Relaxed structures: Zr4PtCu

Biaxial strain was applied to Zr4PtCu in the (100) plane. Positive strain is tensile. The atoms and the rest of the lattice relaxed, so that the only stress is the imposed one.

Zr4PtCu (I422), relaxed in r2SCAN (VASP):
{"group": "I422", "cell": {"a": 6.681, "c": 5.285}, "sites": [["Cu", "2b", 0, 0, 0.5], ["Pt", "2a", 0, 0, 0], ["Zr", "8j", 0.1589, 0.3411, 0.75]]}

Zr4PtCu (I422), relaxed in PBEsol (VASP):
{"group": "I422", "cell": {"a": 6.638, "c": 5.185}, "sites": [["Cu", "2b", 0, 0, 0.5], ["Pt", "2a", 0, 0, 0], ["Zr", "8j", 0.1582, 0.3418, 0.75]]}

Zr4PtCu (I422), relaxed in BEEF-vdW (VASP):
{"group": "I422", "cell": {"a": 6.722, "c": 5.301}, "sites": [["Cu", "2b", 0, 0, 0.5], ["Pt", "2a", 0, 0, 0], ["Zr", "8j", 0.1579, 0.3421, 0.75]]}

Zr4PtCu (I422), -2% biaxial strain in the (100) plane, relaxed in r2SCAN (VASP):
{"group": "I222", "cell": {"a": 5.179, "b": 6.547, "c": 6.856}, "sites": [["Cu", "2b", 0, 0.5, 0.5], ["Pt", "2a", 0, 0, 0], ["Zr", "8k", 0.2499, 0.3419, 0.1585]]}

Zr4PtCu (I422), -2% biaxial strain in the (100) plane, relaxed in PBEsol (VASP):
{"group": "I222", "cell": {"a": 5.081, "b": 6.505, "c": 6.798}, "sites": [["Cu", "2b", 0, 0.5, 0.5], ["Pt", "2a", 0, 0, 0], ["Zr", "8k", 0.25, 0.1567, 0.6586]]}

Zr4PtCu (I422), -2% biaxial strain in the (100) plane, relaxed in BEEF-vdW (VASP):
{"group": "I222", "cell": {"a": 5.195, "b": 6.587, "c": 6.891}, "sites": [["Cu", "2b", 0, 0.5, 0.5], ["Pt", "2a", 0, 0, 0], ["Zr", "8k", 0.25, 0.3436, 0.1581]]}

Zr4PtCu (I422), -1% biaxial strain in the (100) plane, relaxed in r2SCAN (VASP):
{"group": "I222", "cell": {"a": 5.232, "b": 6.614, "c": 6.766}, "sites": [["Cu", "2b", 0, 0.5, 0.5], ["Pt", "2a", 0, 0, 0], ["Zr", "8k", 0.2499, 0.3415, 0.1586]]}

Zr4PtCu (I422), -1% biaxial strain in the (100) plane, relaxed in PBEsol (VASP):
{"group": "I222", "cell": {"a": 5.133, "b": 6.572, "c": 6.717}, "sites": [["Cu", "2b", 0, 0.5, 0.5], ["Pt", "2a", 0, 0, 0], ["Zr", "8k", 0.25, 0.1574, 0.6583]]}

Zr4PtCu (I422), -1% biaxial strain in the (100) plane, relaxed in BEEF-vdW (VASP):
{"group": "I222", "cell": {"a": 5.248, "b": 6.655, "c": 6.805}, "sites": [["Cu", "2b", 0, 0.5, 0.5], ["Pt", "2a", 0, 0, 0], ["Zr", "8k", 0.25, 0.3429, 0.1579]]}

Zr4PtCu (I422), +1% biaxial strain in the (100) plane, relaxed in r2SCAN (VASP):
{"group": "I222", "cell": {"a": 5.337, "b": 6.598, "c": 6.748}, "sites": [["Cu", "2b", 0, 0.5, 0.5], ["Pt", "2a", 0, 0, 0], ["Zr", "8k", 0.2499, 0.3408, 0.1592]]}

Zr4PtCu (I422), +1% biaxial strain in the (100) plane, relaxed in PBEsol (VASP):
{"group": "I222", "cell": {"a": 5.237, "b": 6.559, "c": 6.704}, "sites": [["Cu", "2b", 0, 0.5, 0.5], ["Pt", "2a", 0, 0, 0], ["Zr", "8k", 0.25, 0.3419, 0.1589]]}

Zr4PtCu (I422), +1% biaxial strain in the (100) plane, relaxed in BEEF-vdW (VASP):
{"group": "I222", "cell": {"a": 5.354, "b": 6.638, "c": 6.789}, "sites": [["Cu", "2b", 0, 0.5, 0.5], ["Pt", "2a", 0, 0, 0], ["Zr", "8k", 0.2499, 0.3422, 0.1586]]}

Zr4PtCu (I422), +2% biaxial strain in the (100) plane, relaxed in r2SCAN (VASP):
{"group": "I222", "cell": {"a": 5.39, "b": 6.517, "c": 6.815}, "sites": [["Cu", "2b", 0, 0.5, 0.5], ["Pt", "2a", 0, 0, 0], ["Zr", "8k", 0.2496, 0.3405, 0.1597]]}

Zr4PtCu (I422), +2% biaxial strain in the (100) plane, relaxed in PBEsol (VASP):
{"group": "I222", "cell": {"a": 5.289, "b": 6.478, "c": 6.771}, "sites": [["Cu", "2b", 0, 0.5, 0.5], ["Pt", "2a", 0, 0, 0], ["Zr", "8k", 0.2498, 0.342, 0.1597]]}

Zr4PtCu (I422), +2% biaxial strain in the (100) plane, relaxed in BEEF-vdW (VASP):
{"group": "I222", "cell": {"a": 5.407, "b": 6.556, "c": 6.856}, "sites": [["Cu", "2b", 0, 0.5, 0.5], ["Pt", "2a", 0, 0, 0], ["Zr", "8k", 0.2497, 0.3423, 0.1593]]}

Zr4PtCu (I422), +2% biaxial strain in the (100) plane, other dimensions held, relaxed in r2SCAN (VASP):
{"group": "I222", "cell": {"a": 5.39, "b": 6.681, "c": 6.815}, "sites": [["Cu", "2b", 0, 0.5, 0.5], ["Pt", "2a", 0, 0, 0], ["Zr", "8k", 0.2498, 0.34, 0.1597]]}

Zr4PtCu (I422), +2% biaxial strain in the (100) plane, other dimensions held, relaxed in PBEsol (VASP):
{"group": "I222", "cell": {"a": 5.289, "b": 6.638, "c": 6.771}, "sites": [["Cu", "2b", 0, 0.5, 0.5], ["Pt", "2a", 0, 0, 0], ["Zr", "8k", 0.2499, 0.341, 0.1594]]}

Zr4PtCu (I422), +2% biaxial strain in the (100) plane, other dimensions held, relaxed in BEEF-vdW (VASP):
{"group": "I222", "cell": {"a": 5.407, "b": 6.722, "c": 6.856}, "sites": [["Cu", "2b", 0, 0.5, 0.5], ["Pt", "2a", 0, 0, 0], ["Zr", "8k", 0.2498, 0.3415, 0.1589]]}
